Relaxed crystal structures

Ag2MnF6 (P-3), relaxed in r2SCAN+U:
{"group": "P-3", "cell": {"a": 5.402, "c": 4.648}, "sites": [["Ag", "2d", "1/3", "2/3", 0.3966], ["Mn", "1a", 0, 0, 0], ["F", "6g", 0.0691, 0.306, 0.7771]]}
